Relaxed structures from a DFT study of these cases:
- an O vacancy near the interface of amorphous SiO2 on amorphous InGaZnO4
- an O vacancy with added S near the interface of amorphous SiO2 on amorphous InGaZnO4

They can include metastable forms and reference structures, such as a clean host or a free molecule. Learned potentials proposed many of the starting structures, and made any amorphous part.

A periodic cell (Ga20In20O149SSi35Zn20, charge +3, net moment 1 μB), relaxed in r2SCAN:
245
Lattice="11 0 0 0 11 0 0 0 26.3236" pbc="T T T"
O 6.897 4.555 0.135
Si 9.317 10.103 0.088
O 4.68 10.304 0.142
O 7.623 9.998 0.19
O 9.787 0.575 0.392
O 6.701 1.918 0.413
Zn 8.856 2.161 0.532
O 4.605 3.809 0.547
Zn 0.486 5.819 0.52
O 1.567 7.5 0.525
Ga 6.249 0.179 0.683
O 2.111 2.537 0.708
O 2.024 10.425 0.828
In 5.398 5.839 0.95
O 9.603 6.063 1.019
O 6.68 7.482 1.16
O 10.013 9.089 1.18
Zn 3.009 3.922 1.925
In 8.668 7.602 1.908
Ga 0.911 8.812 1.853
O 9.114 3.32 2.063
In 1.855 1.061 2.179
O 1.108 4.816 2.178
O 6.011 10.876 2.465
Zn 4.553 9.48 2.603
O 4.29 5.496 2.703
Ga 10.709 3.723 2.83
O 2.68 8.533 2.831
O 5.976 2.987 3.127
O 10.962 7.586 3.115
O 0.689 10.333 3.18
Zn 7.843 2.669 3.3
O 3.469 0.009 3.351
O 0.499 2.154 3.375
O 3.158 2.604 3.409
O 8.145 8.623 3.648
Zn 3.649 7.079 3.738
Zn 7.454 10.402 3.706
Ga 5.556 4.637 3.808
Zn 0.846 6.011 3.818
In 5.016 1.322 3.928
O 7.019 5.756 3.93
O 8.554 0.992 4.04
Ga 2.22 9.893 4.142
O 5.098 8.354 4.219
O 10.362 4.667 4.468
In 10.609 0.724 4.611
Zn 6.821 7.538 4.795
In 9.942 8.292 4.788
O 2.391 6.263 4.987
Ga 2.507 2.285 5.113
O 6.252 0.037 5.2
O 1.669 0.662 5.442
In 8.416 5.078 5.405
O 7.302 3.307 5.472
O 4.758 4.73 5.486
O 2.523 9.119 5.743
Zn 5.072 9.494 5.834
O 10.062 10.069 5.759
O 4.228 1.994 5.867
O 8.587 7.088 5.921
In 7.879 1.318 6.098
O 0.154 7.261 6.216
O 10.001 1.998 6.271
O 1.841 3.622 6.255
Zn 10.851 3.78 6.255
Ga 3.114 5.031 6.297
Ga 1.904 7.589 6.523
Ga 5.704 3.631 6.668
O 6.214 8.114 6.868
O 9.498 4.9 7.334
In 2.023 10.632 7.277
O 4.257 10.325 7.396
O 6.241 1.996 7.482
O 2.866 6.378 7.527
Ga 9.953 6.771 7.538
Ga 4.561 1.166 7.587
O 6.659 4.993 7.615
Zn 10.005 9.992 7.668
O 7.949 10.8 7.694
O 4.001 3.964 7.946
Ga 7.481 8.964 7.872
Zn 5.757 6.684 8.163
O 2.821 1.357 8.325
Zn 10.371 1.812 8.25
O 9.17 8.321 8.339
O 1.657 8.785 8.307
O 0.298 0.136 8.445
Ga 2.396 3.119 8.519
O 8.537 2.326 8.634
Ga 7.902 4.062 8.682
O 0.576 3.359 8.768
Ga 7.155 1.012 9.002
O 0.269 6.387 8.954
O 4.325 7.741 9.306
O 5.242 0.782 9.445
In 4.729 9.755 9.447
In 2.258 7.068 9.462
O 6.779 9.141 9.577
Ga 10.828 4.78 9.67
Zn 4.771 4.157 9.843
O 6.581 3.609 10.046
O 8.995 4.871 9.999
Zn 1.001 9.754 9.986
O 6.459 6.464 10.136
O 3.069 3.199 10.382
O 7.746 0.511 10.697
O 2.984 10.257 10.671
O 3.631 5.695 10.812
Ga 4.905 7.034 10.946
In 8.418 9.478 10.855
O 10.365 10.259 10.899
In 3.359 1.262 10.955
Ga 8.025 6.057 10.985
O 1.588 8.091 11.285
O 0.552 4.947 11.396
In 7.377 2.386 11.525
O 9.136 7.387 11.564
O 9.467 2.394 11.731
Ga 10.483 0.846 11.837
Zn 2.453 4.443 11.808
O 1.21 1.528 11.962
O 5.348 1.921 12.049
O 4.785 8.4 12.153
In 0.205 6.904 12.35
Zn 10.566 3.702 12.622
In 2.828 9.289 12.707
S 6.689 5.3 12.755
O 7.582 9.328 12.795
O 3.485 0.594 13.123
O 7.162 3.872 13.18
Si 4.982 1.191 13.459
Zn 8.582 7.834 13.526
O 9.854 10.971 13.482
O 10.054 5.38 13.646
Ga 5.848 9.003 13.597
O 2.095 4.011 13.72
O 10.421 8.314 13.745
O 5.987 10.94 13.725
Zn 7.922 0.079 13.795
O 1.783 6.642 13.761
O 1.309 10.212 13.877
In 1.743 1.593 14.018
O 10.787 2.515 14.201
Si 10.782 9.813 14.22
Si 2.036 5.351 14.632
O 6.906 7.62 14.564
O 4.154 9.089 14.557
O 8.098 1.887 14.651
O 4.931 2.213 14.677
Si 9.569 2.355 15.227
Si 9.879 5.274 15.238
In 6.537 3.179 15.371
O 6.539 5.161 15.601
O 3.258 5.512 15.672
O 9.23 3.878 15.759
O 8.901 6.45 15.772
Si 7.237 6.574 15.803
O 10.331 9.869 15.783
O 0.491 5.299 15.897
O 2.11 1.853 15.971
Si 4.13 9.562 16.126
O 5.443 10.495 16.335
O 9.957 1.381 16.441
O 2.811 10.374 16.551
O 7.959 10.708 16.627
Si 9.574 10.847 16.816
O 4.591 3.656 17.035
O 4.339 8.304 17.096
Si 2.48 0.858 17.16
Si 3.682 5 17.158
O 6.778 7.245 17.183
Si 6.545 0.109 17.309
O 6.327 1.777 17.303
Si 0.745 5.277 17.631
O 2.229 4.679 17.827
O 3.802 1.334 18.012
Si 4.958 2.425 18.031
Si 5.364 7.41 17.96
O 4.561 6.002 18.059
O 0.647 6.821 18.095
O 1.311 0.779 18.258
O 10.001 10.555 18.325
O 10.63 4.374 18.352
O 6.4 10.627 18.829
Si 10.977 0.587 19.129
O 10.116 1.95 19.283
O 5.816 8.085 19.359
O 5.355 2.98 19.474
O 2.589 8.016 19.478
Si 1.133 7.31 19.582
Si 10.381 3.472 19.717
Si 5.832 9.609 19.968
O 0.137 8.352 20.313
O 4.272 9.879 20.299
O 3.178 4.048 20.475
O 1.277 5.962 20.45
O 0.719 3.454 20.606
O 9.15 4.047 20.607
O 0.348 10.98 20.557
Si 4.738 3.783 20.744
Si 3.299 8.686 20.79
O 5.413 5.246 20.906
Si 1.777 4.562 21.074
Si 0.593 9.579 21.309
O 6.657 9.815 21.317
O 4.031 7.499 21.61
O 2.147 9.35 21.691
O 4.939 2.909 22.072
Si 5.034 6.323 22.064
Si 8.819 3.939 22.202
O 7.538 2.994 22.447
O 6.427 6.985 22.474
O 1.869 4.762 22.665
O 10.825 9.638 22.698
O 10.161 3.427 22.945
O 8.501 5.386 22.886
O 8.851 8 22.85
Si 6.762 10.368 22.856
O 6.102 0.83 23.037
Si 6.139 2.43 23.046
O 8.359 10.577 23.095
Si 7.831 6.824 23.215
O 4.348 5.497 23.3
Si 9.422 9.411 23.416
Si 2.891 5.04 23.881
O 6.095 9.361 23.901
O 5.842 3.006 24.532
Si 10.534 3.439 24.527
O 2.93 3.662 24.743
O 2.373 6.323 24.744
O 0.686 2.339 24.8
O 7.581 6.831 24.831
O 9.679 9.386 25.003
O 2.938 0.907 25.146
O 2.811 9.085 25.081
O 9.079 3.177 25.25
O 10.876 4.918 25.157
Si 2.192 2.359 25.41
In 8.708 5.245 25.713
Si 2.761 7.573 25.708
In 6.234 8.412 25.653
Si 3.099 10.466 25.915
Si 5.944 3.259 26.125
O 4.32 7.3 26.188

A periodic cell (Ga20In20O149SSi35Zn20, charge +2), relaxed in r2SCAN:
245
Lattice="11 0 0 0 11 0 0 0 26.3236" pbc="T T T"
O 6.852 4.548 0.003
Si 9.295 10.1 0.106
O 4.687 10.285 0.143
O 7.6 9.988 0.186
O 6.694 1.905 0.435
O 9.754 0.561 0.476
Zn 0.451 5.797 0.53
O 1.53 7.489 0.52
Zn 8.81 2.148 0.6
O 4.612 3.773 0.591
Ga 6.246 0.168 0.725
O 2.118 2.525 0.718
O 2.02 10.421 0.819
In 5.387 5.815 0.913
O 9.553 6.026 0.999
O 6.635 7.477 1.158
O 9.981 9.051 1.172
Zn 2.995 3.895 1.942
In 8.627 7.571 1.896
Ga 0.878 8.777 1.857
In 1.848 1.041 2.17
O 9.036 3.27 2.15
O 1.066 4.775 2.175
O 6.017 10.834 2.499
Zn 4.561 9.437 2.614
O 4.28 5.457 2.674
Ga 10.665 3.679 2.829
O 2.659 8.502 2.817
O 10.925 7.553 3.104
O 5.968 2.905 3.156
O 0.671 10.29 3.165
O 0.461 2.102 3.347
O 3.467 10.975 3.316
O 3.148 2.557 3.406
Zn 7.826 2.576 3.433
Zn 3.644 7.04 3.682
O 8.118 8.571 3.659
Ga 5.538 4.571 3.773
Zn 0.793 5.97 3.806
Zn 7.397 10.336 3.806
O 6.994 5.704 3.91
In 5 1.259 3.988
Ga 2.217 9.88 4.118
O 8.508 0.901 4.171
O 5.081 8.299 4.22
O 10.295 4.657 4.433
In 10.588 0.658 4.597
Zn 6.789 7.482 4.8
In 9.915 8.255 4.791
O 2.371 6.237 4.931
Ga 2.474 2.238 5.098
O 6.182 10.951 5.276
O 1.664 0.595 5.413
O 4.753 4.654 5.436
In 8.35 5.019 5.39
O 7.272 3.213 5.545
O 2.592 9.109 5.71
O 10.127 10.002 5.796
O 4.154 1.871 5.916
O 8.566 7.038 5.921
Zn 5.013 9.405 5.895
O 1.767 3.643 6.069
O 10.088 1.946 6.226
Zn 10.823 3.743 6.172
Ga 3.089 4.967 6.222
O 0.166 7.189 6.171
In 7.906 1.262 6.271
Ga 1.928 7.555 6.392
Ga 5.61 3.548 6.719
O 6.115 7.984 6.899
O 9.461 4.841 7.281
In 1.976 10.592 7.258
O 3.095 6.474 7.39
O 6.124 1.886 7.543
Ga 9.931 6.722 7.492
Ga 4.524 0.992 7.647
O 6.576 4.932 7.63
O 4.219 10.162 7.554
Zn 9.866 9.998 7.708
O 3.905 4.008 7.762
O 7.857 10.655 7.795
Zn 5.294 6.461 7.914
Ga 7.391 8.804 7.938
Zn 10.457 1.804 8.215
O 1.62 8.735 8.219
O 8.557 2.244 8.334
O 9.141 8.234 8.349
O 0.275 0.074 8.435
O 2.81 1.301 8.402
Ga 2.544 3.114 8.588
Ga 7.966 4.037 8.566
O 0.709 3.297 8.775
O 0.34 6.236 8.783
Ga 7.035 1.218 9.164
In 2.201 7.066 9.306
O 4.317 7.4 9.502
O 5.155 0.65 9.637
Ga 10.858 4.69 9.628
In 4.726 9.572 9.643
O 6.731 8.832 9.692
O 6.791 3.128 9.87
O 9.041 4.811 9.909
Zn 1.01 9.656 9.95
O 3.327 3.183 10.368
O 6.506 5.865 10.585
O 7.827 0.511 10.7
Zn 5.243 3.842 10.734
O 2.91 10.082 10.716
In 8.436 9.437 10.809
In 3.246 1.118 10.859
O 10.408 10.15 10.871
Ga 5.191 6.958 11.092
O 1.536 7.92 11.136
O 0.612 4.95 11.323
Ga 8.157 5.688 11.312
O 9.913 2.394 11.351
In 7.881 2.448 11.579
O 4.125 5.397 11.645
Ga 10.686 0.772 11.732
Zn 2.357 4.187 11.69
O 9.092 7.21 11.725
O 1.378 1.499 11.881
O 4.863 8.535 12
O 5.87 2.502 12.28
In 0.231 6.872 12.392
Zn 10.448 3.821 12.586
O 8.084 4.344 12.598
In 2.778 8.874 12.748
O 7.665 9.389 12.749
O 3.708 1.205 12.971
S 4.911 5.534 13.248
O 10.012 0.044 13.378
O 6.024 0.104 13.499
Si 5.222 1.526 13.458
O 2.178 6.819 13.523
Ga 5.843 9.205 13.508
Zn 8.006 0.11 13.634
O 2.339 4.111 13.618
Zn 8.616 7.907 13.604
O 10.359 5.471 13.703
O 10.508 8.379 13.72
O 1.45 10.188 13.756
In 1.898 1.825 13.946
O 8.262 2.002 14.078
O 10.899 2.651 14.112
Si 2.921 5.53 14.178
Si 10.91 9.886 14.151
In 6.83 3.739 14.29
O 4.146 9.198 14.464
O 6.788 7.949 14.582
O 5.382 2.383 14.79
Si 9.568 2.453 14.987
Si 9.817 5.39 15.213
O 6.26 5.416 15.275
O 9.019 3.961 15.437
O 8.685 6.555 15.426
O 3.23 5.653 15.732
Si 7.044 6.755 15.653
O 10.402 10.028 15.695
O 2.193 1.877 15.905
Si 4.135 9.622 16.063
O 0.063 5.494 16.2
O 5.435 10.569 16.228
O 9.815 1.524 16.262
O 2.804 10.393 16.532
O 7.939 10.772 16.492
Si 9.544 10.974 16.689
O 4.362 8.345 17.01
Si 2.507 0.898 17.124
O 4.407 3.701 17.097
Si 6.531 0.162 17.247
Si 3.529 5.038 17.21
O 6.707 7.162 17.163
O 6.329 1.765 17.416
Si 0.548 5.411 17.738
O 2.047 4.8 17.834
Si 5.29 7.401 17.937
O 3.809 1.342 17.999
Si 4.963 2.47 17.98
O 4.412 6.058 18.106
O 1.275 0.881 18.164
O 9.964 10.693 18.206
O 0.539 6.937 18.281
O 10.493 4.497 18.545
O 6.441 10.492 18.715
Si 10.963 0.661 19.058
O 10.094 2.004 19.298
O 5.748 8.045 19.349
O 5.324 3.028 19.458
O 2.568 8.072 19.587
Si 1.117 7.358 19.725
Si 10.305 3.509 19.815
Si 5.843 9.582 19.91
O 4.305 9.919 20.306
O 3.11 4.021 20.45
O 0.361 0.011 20.464
O 0.132 8.387 20.487
O 1.29 6.007 20.582
O 0.639 3.487 20.712
Si 4.682 3.811 20.706
O 9.055 4.025 20.721
O 5.301 5.299 20.901
Si 3.311 8.772 20.858
Si 1.751 4.561 21.111
Si 0.609 9.69 21.345
O 6.686 9.77 21.264
O 4.044 7.6 21.716
O 2.169 9.496 21.741
O 4.896 2.964 22.062
Si 5.02 6.367 22.084
Si 8.774 3.927 22.31
O 6.469 6.954 22.445
O 7.479 3.018 22.584
O 1.903 4.709 22.705
O 10.8 9.818 22.713
Si 6.716 10.348 22.796
O 6.026 0.805 22.908
O 8.891 8.024 22.866
Si 6.051 2.401 23.035
O 10.12 3.381 23.013
O 8.523 5.386 23.035
O 8.297 10.59 23.105
Si 7.847 6.863 23.238
O 4.366 5.543 23.35
Si 9.412 9.471 23.414
Si 2.911 5.043 23.904
O 6.045 9.351 23.858
O 5.712 2.861 24.555
Si 10.543 3.411 24.578
O 2.351 6.324 24.747
O 0.712 2.323 24.815
O 2.952 3.678 24.792
O 7.573 6.909 24.851
O 9.679 9.444 25.001
O 2.802 9.081 25.084
O 2.964 0.907 25.155
O 10.884 4.905 25.165
O 9.107 3.155 25.333
Si 2.218 2.359 25.424
In 8.691 5.247 25.648
In 6.187 8.44 25.642
Si 2.734 7.568 25.712
Si 3.102 10.46 25.917
Si 5.912 3.215 26.113
O 4.289 7.294 26.199

A periodic cell (Ga20In20O149SSi35Zn20, charge +4), relaxed in r2SCAN:
245
Lattice="11 0 0 0 11 0 0 0 26.3236" pbc="T T T"
O 6.932 4.543 0.046
Si 9.349 10.086 0.099
O 7.656 10.001 0.216
O 4.669 10.277 0.222
O 6.741 1.914 0.428
Zn 8.894 2.101 0.397
Zn 0.528 5.803 0.418
O 9.857 0.536 0.462
O 1.6 7.481 0.533
O 2.101 2.502 0.634
O 4.664 3.792 0.557
Ga 6.269 0.169 0.672
O 2.011 10.376 0.776
In 5.478 5.813 0.956
O 9.647 6.01 0.989
O 6.735 7.467 1.169
O 10.044 9.046 1.163
Zn 3.031 3.893 1.804
Ga 0.912 8.81 1.808
In 8.729 7.562 1.888
O 9.159 3.25 1.952
In 1.826 1.034 2.083
O 1.124 4.778 2.092
Zn 4.523 9.499 2.487
O 6.023 10.904 2.463
Ga 10.72 3.696 2.736
O 4.299 5.471 2.68
O 2.649 8.532 2.83
Zn 7.836 2.571 3.072
O 10.939 7.593 3.129
O 0.659 10.358 3.091
O 6.02 2.99 3.211
O 3.182 2.578 3.26
O 3.459 10.987 3.293
O 0.561 2.184 3.391
Zn 3.652 7.067 3.618
O 8.174 8.647 3.615
Zn 0.818 5.975 3.656
Zn 7.455 10.418 3.694
Ga 5.509 4.624 3.84
O 6.987 5.729 3.839
In 4.978 1.321 3.875
O 8.52 1.03 4.05
Ga 2.181 9.93 4.099
O 5.094 8.348 4.152
O 10.309 4.659 4.36
In 10.562 0.699 4.522
Zn 6.825 7.531 4.642
In 9.929 8.286 4.82
Ga 2.361 2.308 4.899
O 2.376 6.155 4.859
O 6.26 0.099 5.188
O 1.645 0.635 5.301
In 8.402 5.06 5.26
O 4.747 4.807 5.551
O 4.106 2.081 5.728
O 7.229 3.391 5.699
O 2.137 9.084 5.695
Zn 5.205 9.502 5.739
O 10.118 10.066 5.788
O 8.504 7.059 5.857
O 1.71 3.64 6.03
Zn 10.768 3.754 6.146
In 7.846 1.375 6.161
O 10.033 1.961 6.197
Ga 1.881 7.391 6.183
Ga 3.037 4.892 6.302
O 0.097 7.178 6.261
Ga 5.615 3.608 6.721
O 6.047 8.074 6.926
O 4.078 10.262 7.099
In 1.671 10.606 7.135
Ga 4.356 1.063 7.306
O 9.36 4.859 7.29
O 2.979 6.481 7.394
O 5.982 1.898 7.473
Ga 9.838 6.712 7.532
Zn 5.119 6.583 7.744
Zn 9.669 10.046 7.674
O 7.694 10.628 7.774
O 6.292 4.945 7.94
O 3.767 3.991 7.963
Ga 7.3 8.781 8.042
O 2.69 1.238 8.14
Zn 10.326 1.803 8.21
O 8.419 2.225 8.269
O 9.072 8.242 8.322
O 0.096 0.047 8.451
Ga 7.867 4.003 8.573
O 1.996 9.025 8.591
Ga 2.402 2.939 8.692
O 0.575 3.26 8.854
O 0.256 6.27 8.876
Ga 6.906 1.075 9.006
In 4.041 9.631 9.136
O 5.078 0.431 9.419
In 2.143 7.063 9.389
O 4.317 7.537 9.419
Ga 10.738 4.704 9.677
O 6.593 3.105 9.837
Zn 5.016 4.239 9.783
O 8.902 4.776 9.939
O 6.78 8.695 9.854
Zn 1.028 9.817 10.136
O 3.201 2.963 10.42
O 7.752 0.496 10.545
Ga 5.612 7.539 10.779
O 6.298 5.872 10.868
In 8.419 9.546 10.909
O 2.934 10.219 10.938
O 10.399 10.202 11.025
In 3.877 1.094 11.088
O 3.712 5.484 11.197
O 1.501 7.938 11.209
O 0.45 4.812 11.4
Ga 8.018 5.594 11.396
O 9.688 2.324 11.511
In 7.602 2.364 11.52
Zn 1.704 3.361 11.635
O 9.021 7.085 11.792
Ga 10.586 0.804 11.925
O 1.31 1.513 12.073
O 5.655 1.842 12.127
O 4.899 8.425 12.214
In 0.181 6.817 12.391
S 4.202 4.957 12.553
Zn 10.12 3.783 12.715
O 7.94 4.194 12.652
In 2.839 8.936 12.772
O 7.673 9.474 12.835
O 3.664 0.896 13.28
O 2.743 4.296 13.331
O 10.003 0.017 13.58
Si 5.193 1.348 13.63
O 2.101 6.977 13.645
Zn 8.578 7.885 13.583
O 10.469 8.322 13.741
Ga 5.853 9.162 13.659
O 10.314 5.438 13.756
O 1.407 10.135 13.898
O 6.067 0.019 13.973
Zn 8.021 0.068 14.031
In 1.777 1.306 14.153
O 10.972 2.648 14.199
Si 2.959 5.761 14.172
Si 10.861 9.784 14.276
O 8.325 1.985 14.361
In 7.025 3.674 14.596
O 6.861 7.888 14.602
O 4.138 9.137 14.598
O 5.361 2.542 14.654
Si 9.702 2.429 15.163
O 6.332 5.396 15.279
Si 9.893 5.413 15.312
O 9.168 3.95 15.623
O 8.746 6.532 15.575
O 3.424 5.646 15.661
Si 7.103 6.717 15.711
O 10.4 9.883 15.832
O 2.205 1.875 16.007
O 0.223 5.584 16.167
Si 4.125 9.571 16.193
O 10.003 1.431 16.372
O 5.453 10.458 16.44
O 7.991 10.786 16.526
O 2.816 10.408 16.608
Si 9.605 10.907 16.809
O 4.482 3.665 17.055
O 4.29 8.278 17.125
Si 2.534 0.901 17.243
Si 3.655 5.027 17.186
O 6.718 7.208 17.178
Si 6.587 0.133 17.345
O 6.355 1.744 17.405
Si 0.665 5.468 17.724
O 2.159 4.842 17.766
Si 5.013 2.474 18.011
Si 5.327 7.395 18
O 3.846 1.363 18.085
O 4.534 5.995 18.128
O 1.313 0.844 18.282
O 0.643 6.98 18.288
O 9.985 10.662 18.335
O 10.601 4.517 18.472
O 6.593 10.525 18.834
Si 10.976 0.678 19.155
O 10.123 2.043 19.288
O 5.814 8.058 19.391
O 5.4 3.087 19.452
O 2.652 8.106 19.618
Si 1.194 7.406 19.744
Si 10.373 3.558 19.763
Si 5.933 9.584 19.98
O 4.394 9.949 20.338
O 3.177 4.079 20.439
O 0.214 8.449 20.49
O 0.344 0.084 20.59
O 9.117 4.109 20.636
O 1.342 6.046 20.592
O 0.709 3.523 20.656
Si 4.747 3.86 20.707
O 5.372 5.343 20.921
Si 3.38 8.817 20.89
Si 1.807 4.595 21.101
O 6.753 9.731 21.347
Si 0.671 9.729 21.393
O 4.087 7.636 21.759
O 2.241 9.566 21.754
O 4.944 2.99 22.051
Si 5.063 6.398 22.11
Si 8.822 3.966 22.219
O 7.537 3.042 22.485
O 6.492 7.005 22.509
O 1.945 4.72 22.701
O 8.932 8.041 22.842
O 10.888 9.786 22.783
Si 6.789 10.377 22.848
O 6.103 0.838 22.901
O 10.181 3.414 22.898
Si 6.127 2.435 22.994
O 8.565 5.403 22.976
O 8.374 10.611 23.145
Si 7.908 6.869 23.222
O 4.41 5.548 23.358
Si 9.469 9.464 23.424
Si 2.97 5.008 23.899
O 6.095 9.444 23.957
O 5.826 2.909 24.524
Si 10.585 3.414 24.46
O 0.737 2.308 24.71
O 3.018 3.609 24.736
O 2.421 6.242 24.825
O 7.67 6.894 24.847
O 9.699 9.387 25.016
O 2.977 0.853 25.114
O 10.918 4.889 25.103
O 2.87 9.028 25.067
O 9.127 3.155 25.185
Si 2.232 2.313 25.339
In 8.758 5.231 25.64
In 6.295 8.392 25.643
Si 2.816 7.531 25.729
Si 3.118 10.418 25.888
Si 5.975 3.236 26.087
O 4.37 7.288 26.237

A periodic cell (Ga20In20O149SSi35Zn20, charge +2), relaxed in r2SCAN:
245
Lattice="11 0 0 0 11 0 0 0 26.3236" pbc="T T T"
O 6.87 4.537 0.021
Si 9.305 10.088 0.095
O 4.691 10.281 0.097
O 7.612 9.987 0.183
O 9.781 0.551 0.441
O 6.69 1.899 0.425
Zn 8.818 2.126 0.529
O 4.607 3.781 0.547
Zn 0.465 5.793 0.452
O 1.536 7.491 0.527
Ga 6.24 0.158 0.69
O 2.099 2.501 0.653
O 2.041 10.403 0.793
In 5.403 5.81 0.907
O 9.576 6.035 0.959
O 6.642 7.476 1.15
O 9.986 9.052 1.174
Ga 0.871 8.78 1.849
Zn 2.992 3.877 1.859
In 8.637 7.561 1.87
In 1.837 1.029 2.119
O 9.036 3.288 2.054
O 1.061 4.755 2.097
O 6.002 10.823 2.466
Zn 4.548 9.435 2.614
O 4.271 5.449 2.65
Ga 10.654 3.668 2.765
O 2.653 8.505 2.833
O 5.947 2.932 3.115
O 10.92 7.566 3.119
O 0.659 10.304 3.116
O 0.455 2.107 3.3
O 3.133 2.531 3.305
Zn 7.806 2.606 3.319
O 3.469 10.957 3.33
Zn 3.64 7.025 3.631
O 8.109 8.582 3.613
Zn 0.762 5.936 3.689
Zn 7.449 10.373 3.729
Ga 5.515 4.579 3.776
In 5.003 1.269 3.929
O 6.989 5.69 3.853
O 8.499 0.969 4.079
Ga 2.182 9.903 4.119
O 5.072 8.284 4.23
O 10.278 4.649 4.374
In 10.55 0.678 4.546
Zn 6.802 7.467 4.733
O 2.343 6.157 4.842
In 9.884 8.265 4.794
Ga 2.436 2.241 4.997
O 6.252 0.005 5.217
O 1.629 0.601 5.332
In 8.347 5.003 5.345
O 7.22 3.236 5.528
O 4.747 4.726 5.452
O 2.27 9.084 5.725
O 9.943 10.057 5.745
O 4.145 1.955 5.799
Zn 5.172 9.439 5.836
O 1.718 3.642 5.948
O 8.511 7.025 5.868
In 7.869 1.281 6.233
O 10.041 1.953 6.187
Zn 10.794 3.74 6.155
Ga 3.059 4.896 6.236
Ga 1.894 7.398 6.188
O 0.101 7.279 6.257
Ga 5.597 3.56 6.698
O 6.064 7.994 6.972
O 9.434 4.842 7.246
In 1.809 10.596 7.202
O 4.159 10.24 7.263
O 2.975 6.457 7.363
Ga 4.43 1.043 7.507
O 6.055 1.891 7.518
Ga 9.856 6.705 7.515
O 6.533 4.909 7.672
Zn 9.703 10.008 7.673
O 3.832 3.973 7.756
O 7.708 10.626 7.843
Zn 5.273 6.427 7.904
Ga 7.295 8.781 8.068
O 2.714 1.277 8.224
Zn 10.396 1.799 8.201
O 8.484 2.209 8.291
O 9.066 8.221 8.343
O 0.134 0.03 8.371
Ga 2.505 3.039 8.644
Ga 7.913 3.986 8.597
O 2.076 9.018 8.614
O 0.664 3.306 8.73
O 0.291 6.279 8.806
Ga 6.92 1.138 9.132
In 2.178 7.05 9.318
In 4.198 9.589 9.315
O 5.022 0.544 9.533
O 4.34 7.426 9.453
Ga 10.854 4.696 9.636
O 6.745 3.081 9.892
O 9.028 4.79 9.887
O 6.698 8.752 9.858
Zn 1.055 9.682 10.168
O 3.301 3.082 10.365
O 6.511 5.895 10.612
O 7.746 0.477 10.656
Zn 5.251 3.911 10.726
Ga 5.636 7.442 10.826
In 8.46 9.493 10.908
O 10.43 10.221 10.941
O 2.913 10.125 10.962
In 3.381 1.114 11.089
O 1.558 7.872 11.171
O 0.612 4.913 11.328
Ga 8.171 5.667 11.318
O 9.877 2.35 11.388
In 7.833 2.357 11.612
O 4.114 5.234 11.636
Zn 2.368 4.139 11.72
O 9.093 7.198 11.739
Ga 10.742 0.807 11.875
O 1.424 1.565 11.994
O 4.923 8.519 12.115
O 5.816 2.38 12.286
In 0.257 6.846 12.437
Zn 10.408 3.806 12.589
O 8.059 4.3 12.568
In 2.853 8.801 12.831
O 7.718 9.419 12.838
S 4.881 5.553 13.129
O 3.718 1.158 13.182
O 10.049 0.03 13.478
Si 5.257 1.493 13.576
O 2.18 6.79 13.572
Zn 8.634 7.879 13.634
Ga 5.877 9.185 13.592
O 6.063 0.079 13.651
O 2.338 4.098 13.671
O 10.314 5.458 13.7
O 10.514 8.349 13.755
O 1.482 10.102 13.795
Zn 8.038 0.087 13.861
In 1.917 1.926 14.062
O 8.263 2.022 14.104
O 10.89 2.663 14.129
Si 2.982 5.511 14.186
Si 10.951 9.841 14.209
In 6.789 3.823 14.265
O 6.844 7.909 14.616
O 4.18 9.149 14.557
O 5.445 2.412 14.857
Si 9.563 2.469 15.016
Si 9.851 5.389 15.242
O 6.355 5.395 15.43
O 9.054 3.971 15.492
O 8.758 6.574 15.515
O 3.331 5.647 15.734
Si 7.113 6.751 15.731
O 10.447 9.985 15.76
O 2.162 1.899 16.026
Si 4.147 9.609 16.136
O 0.152 5.496 16.162
O 9.842 1.509 16.268
O 5.446 10.561 16.291
O 7.964 10.769 16.46
O 2.818 10.399 16.58
Si 9.575 10.964 16.706
O 4.437 3.673 17.123
O 4.37 8.358 17.117
Si 2.521 0.888 17.204
Si 3.601 5.035 17.215
O 6.761 7.243 17.214
Si 6.571 0.142 17.275
O 6.365 1.738 17.475
Si 0.612 5.439 17.709
O 2.109 4.832 17.835
Si 4.996 2.454 18.016
Si 5.338 7.402 17.989
O 3.837 1.33 18.06
O 4.496 6.034 18.124
O 0.593 6.968 18.247
O 9.947 10.714 18.24
O 1.307 0.827 18.265
O 10.538 4.537 18.509
O 6.531 10.441 18.73
Si 10.946 0.677 19.098
O 10.105 2.047 19.273
O 5.782 8.018 19.422
O 5.357 3.035 19.487
O 2.61 8.105 19.575
Si 1.158 7.392 19.695
Si 10.32 3.555 19.776
Si 5.902 9.566 19.936
O 4.367 9.935 20.321
O 3.118 4.026 20.446
O 0.27 0.052 20.537
O 0.169 8.421 20.454
O 1.325 6.043 20.558
O 0.641 3.529 20.692
Si 4.688 3.82 20.715
O 9.061 4.077 20.669
O 5.296 5.312 20.919
Si 3.339 8.807 20.851
Si 1.762 4.592 21.091
Si 0.618 9.709 21.347
O 6.746 9.771 21.285
O 4.03 7.624 21.735
O 2.192 9.562 21.703
O 4.882 2.971 22.075
Si 5.009 6.389 22.09
Si 8.77 3.948 22.253
O 7.476 3.036 22.516
O 6.456 6.977 22.454
O 1.9 4.746 22.688
O 10.845 9.758 22.744
Si 6.762 10.363 22.807
O 6.065 0.817 22.902
O 8.887 8.024 22.856
Si 6.067 2.414 23.011
O 10.113 3.385 22.952
O 8.515 5.392 23.007
O 8.343 10.599 23.127
Si 7.842 6.865 23.227
O 4.362 5.565 23.361
Si 9.436 9.453 23.419
Si 2.912 5.035 23.894
O 6.077 9.376 23.87
O 5.755 2.879 24.536
Si 10.532 3.398 24.514
O 0.7 2.308 24.746
O 2.956 3.642 24.738
O 2.347 6.28 24.792
O 7.575 6.895 24.843
O 9.687 9.399 25.009
O 2.948 0.877 25.098
O 10.872 4.888 25.116
O 2.804 9.053 25.059
O 9.094 3.14 25.267
Si 2.204 2.33 25.36
In 8.695 5.231 25.625
In 6.197 8.43 25.632
Si 2.741 7.555 25.716
Si 3.106 10.442 25.876
Si 5.922 3.216 26.098
O 4.296 7.293 26.204
